Relaxed surfaces of Sc5ZrN4 (C2/m)

Miller indices refer to the conventional cell with roughly a = 14.0 Å, b = 3.2 Å, c = 6.5 Å, beta = 103.5°. A slab's termination, or an adsorbate's site, needn't be the most stable one. Unless it was free, the lattice is the bulk crystal's, which may come from another functional.

A (11-2) slab (20 N, 25 Sc and 5 Zr atoms), relaxed in r2SCAN+rVV10:
50
Lattice="7.1431 0 0 2.9087 8.6297 0 0 0 24.256" pbc="T T F"
Sc 3.516 3.756 7.466
Sc 6.522 5.135 7.494
Sc 5.054 0.568 7.619
N 1.447 4.293 7.571
N 4.334 5.702 7.588
N 7.173 7.167 7.565
Sc 4.982 7.79 7.65
N 10.036 8.615 7.566
Sc 0.731 2.138 7.697
Zr 9.311 6.468 7.734
N 4.962 0.716 9.812
N 7.858 2.148 9.82
Sc 4.319 5.792 9.809
N 2.16 6.41 9.845
Sc 7.175 7.241 9.795
N 5.056 7.853 9.848
Sc 2.836 1.325 9.898
Sc 5.725 2.758 9.897
Sc 1.443 4.277 9.888
Zr 2.896 8.59 9.873
Sc 5.004 0.743 12.032
Sc 4.995 7.941 12.045
N 2.871 1.366 12.147
Zr 7.848 2.108 12.128
N 5.683 2.849 12.109
N 8.578 4.277 12.099
Sc 9.303 6.422 12.128
Sc 3.55 3.472 12.224
Sc 6.467 4.904 12.211
N 10.028 8.567 12.157
Sc 2.829 1.457 14.359
N 7.839 2.068 14.436
Sc 5.718 2.891 14.358
N 3.592 3.5 14.444
Zr 8.567 4.255 14.383
N 6.406 4.992 14.408
N 9.302 6.435 14.411
Sc 7.144 7.053 14.447
Sc 10.019 8.568 14.368
Sc 4.287 5.604 14.461
Zr 2.152 6.376 16.522
Sc 7.823 2.077 16.559
Sc 3.5 3.647 16.637
Sc 6.48 5.055 16.606
N 1.426 4.23 16.69
N 4.289 5.678 16.691
N 7.128 7.143 16.667
N 10.015 8.552 16.685
Sc 5.038 0.46 16.79
Sc 4.941 7.71 16.762

A (100) slab (8 N, 10 Sc and 2 Zr atoms), relaxed in r2SCAN+rVV10:
20
Lattice="3.2069 0 0 0 6.4649 0 0 0 26.3365" pbc="T T F"
N 0 6.451 7.51
Sc 1.603 1.47 7.596
Sc 1.603 4.967 7.589
N 1.603 1.617 9.768
Sc 0 3.23 9.756
N 1.603 4.814 9.761
Zr 0 6.449 9.801
Sc 1.603 1.505 11.986
Sc 1.603 4.937 12.045
N 0 0.003 12.07
N 1.603 4.812 14.267
Sc 0 6.343 14.292
Sc 0 3.31 14.35
Zr 1.603 4.831 16.536
N 0 0.001 16.575
Sc 1.603 1.585 16.58
N 0 3.198 16.569
Sc 0 3.345 18.74
Sc 0 6.313 18.747
N 1.603 4.829 18.827

A (001) slab (8 N, 10 Sc and 2 Zr atoms), relaxed in r2SCAN+rVV10 with the first 7 atoms held:
20
Lattice="3.2069 0 0 1.6035 6.9608 0 0 0 26.416" pbc="T T F"
N 1.603 5.498 11.193
Sc 1.603 3.303 11.587
N 1.603 1.129 12.237
Sc 3.207 5.922 12.629
Sc 3.207 1.507 13.787
Sc 1.603 4.053 14.944
N 1.603 1.885 15.337
Sc 1.603 6.899 7.688
Sc 1.603 2.576 8.564
N 1.603 0.367 9.035
Sc 3.207 5.158 9.718
N 3.207 2.978 10.059
Zr 3.207 0.768 10.629
Sc 3.207 6.621 16.045
N 3.207 4.462 16.443
Zr 3.207 2.254 16.916
N 3.207 0.067 17.545
Sc 1.603 4.708 18.001
N 1.603 2.572 18.343
Sc 1.603 0.603 18.92

A (112) slab (20 N, 25 Sc and 5 Zr atoms), relaxed in r2SCAN+rVV10:
50
Lattice="7.1431 0 0 0.0291 9.1067 0 0 0 25.2109" pbc="T T F"
Sc 3.896 7.007 7.42
Sc 3.784 2.101 7.621
N 3.791 9.06 7.589
N 5.743 2.242 8.293
N 5.783 6.813 8.272
Sc 5.751 4.523 8.437
Zr 5.754 9.087 8.498
Sc 0.674 6.908 8.897
Sc 0.639 2.137 9.091
N 0.72 9.031 9.121
Sc 2.82 0.02 9.554
N 2.817 2.254 9.566
Sc 2.852 4.46 9.706
N 4.981 4.538 10.418
Zr 4.973 2.243 10.482
Sc 4.997 6.774 10.515
N 5.002 9.031 10.458
Sc 7.106 0.03 11.168
N 7.147 2.219 11.198
Sc 7.11 4.428 11.242
Sc 2.149 2.304 11.753
N 2.096 4.508 11.833
Sc 2.124 6.697 11.965
N 4.236 2.2 12.625
Zr 4.249 4.49 12.605
N 4.262 6.78 12.586
Sc 4.264 9.044 12.605
Sc 6.373 2.284 13.246
N 6.402 4.473 13.378
Sc 6.349 6.677 13.458
Sc 1.388 4.552 13.969
N 1.351 6.762 14.013
Sc 1.391 8.95 14.043
Sc 3.501 2.207 14.696
Zr 3.525 6.738 14.729
N 3.517 4.443 14.792
N 3.525 9.057 14.752
Sc 5.646 4.521 15.505
N 5.681 6.727 15.645
Sc 5.678 8.961 15.657
Sc 0.716 6.843 16.12
N 0.664 9.057 16.09
Sc 0.681 2.072 16.313
Zr 2.773 9 16.713
Sc 2.747 4.458 16.774
N 2.715 2.168 16.939
N 2.755 6.739 16.918
Sc 4.713 6.879 17.59
N 4.736 9.028 17.622
Sc 4.602 1.974 17.791

A (203) slab (24 N, 30 Sc and 6 Zr atoms), relaxed in r2SCAN+rVV10 with the first 33 atoms held:
60
Lattice="3.2069 0 0 1.6035 23.2555 0 0 0 29.6277" pbc="T T F"
N 1.603 2.368 11.755
Sc 1.603 15.42 11.984
Zr 3.207 18.129 12.204
Sc 1.603 20.839 12.424
Sc 1.603 0.387 12.719
N 3.207 10.635 12.653
N 1.603 13.413 12.957
Sc 3.207 3.151 13.145
N 3.207 16.144 13.333
Sc 1.603 5.915 13.571
N 1.603 18.922 13.637
Sc 3.207 8.718 13.866
Zr 1.603 11.428 14.086
Sc 3.207 14.137 14.306
N 1.603 3.934 14.535
Sc 1.603 16.941 14.601
N 3.207 6.712 14.839
Sc 3.207 19.705 15.027
N 1.603 9.442 15.215
N 3.207 12.22 15.519
Sc 1.603 22.469 15.453
Sc 1.603 2.017 15.748
Zr 3.207 4.726 15.968
Sc 1.603 7.435 16.188
N 1.603 20.488 16.417
Sc 3.207 10.239 16.483
N 1.603 0.01 16.721
Sc 1.603 13.003 16.909
N 3.207 2.741 17.096
Sc 3.207 15.767 17.335
N 1.603 5.519 17.4
Sc 1.603 18.571 17.63
Zr 3.207 21.28 17.849
Sc 3.207 0.032 7.706
Sc 1.603 2.746 7.982
N 1.603 0.762 8.909
N 3.207 3.562 9.25
Sc 3.207 16.551 9.576
Sc 1.603 19.317 9.716
Sc 3.207 22.111 10.133
Zr 3.207 1.557 10.346
Sc 1.603 4.215 10.58
N 1.603 17.323 10.765
N 3.207 20.105 11.046
Sc 1.603 9.872 11.45
N 1.603 22.837 11.495
Sc 3.207 12.623 11.607
Sc 3.207 0.695 18.17
Sc 1.603 3.703 18.322
N 3.207 13.775 18.29
N 1.603 16.604 18.637
N 3.207 19.359 19.004
N 1.603 21.981 19.115
Sc 3.207 11.934 19.512
Zr 1.603 14.625 19.667
Sc 3.207 17.271 20.057
Sc 1.603 20.229 20.197
N 1.603 12.687 20.845
N 3.207 15.319 20.976
Sc 3.207 13.604 22.009

A (20-3) slab (20 N, 25 Sc and 5 Zr atoms), relaxed in r2SCAN+rVV10 with the first 21 atoms held:
50
Lattice="3.2069 0 0 1.6035 20.3693 0 0 0 26.9627" pbc="T T F"
Zr 1.603 20.116 11.333
N 3.207 2.025 11.494
Sc 3.207 4.235 11.797
N 3.207 6.502 11.85
Sc 3.207 8.685 12.146
Sc 3.207 13.242 12.407
Sc 3.207 17.798 12.669
Sc 1.603 1.88 13.018
N 3.207 19.982 12.965
N 1.603 4.089 13.32
Zr 1.603 6.368 13.481
N 1.603 8.646 13.643
Sc 1.603 10.855 13.945
N 1.603 13.123 13.998
Sc 1.603 15.306 14.294
Sc 1.603 19.863 14.556
Sc 3.207 4.05 14.817
N 3.207 6.233 15.113
Sc 3.207 8.501 15.166
N 3.207 10.71 15.468
Zr 3.207 12.989 15.63
Sc 1.603 11.814 7.392
N 1.603 13.795 7.734
Sc 1.603 15.835 7.867
Sc 1.603 20.255 8.271
N 3.207 11.41 8.771
Zr 3.207 13.6 9.263
N 3.207 15.823 9.339
Sc 3.207 17.971 9.675
N 3.207 20.239 9.692
Sc 1.603 2.105 9.928
Sc 1.603 11.092 10.288
Sc 1.603 6.568 10.439
N 1.603 13.34 10.838
Sc 1.603 15.662 10.92
N 1.603 17.839 11.219
N 3.207 15.2 15.836
Sc 3.207 17.361 16.092
N 3.207 19.745 16.118
Sc 1.603 6.134 16.527
Sc 1.603 1.633 16.66
Sc 1.603 10.754 16.968
N 1.603 12.801 17.071
Sc 1.603 14.959 17.407
N 1.603 17.25 17.637
Zr 1.603 19.481 17.689
N 3.207 1.318 18.166
Sc 3.207 17.276 19.123
N 3.207 19.315 19.213
Sc 1.603 0.923 19.547
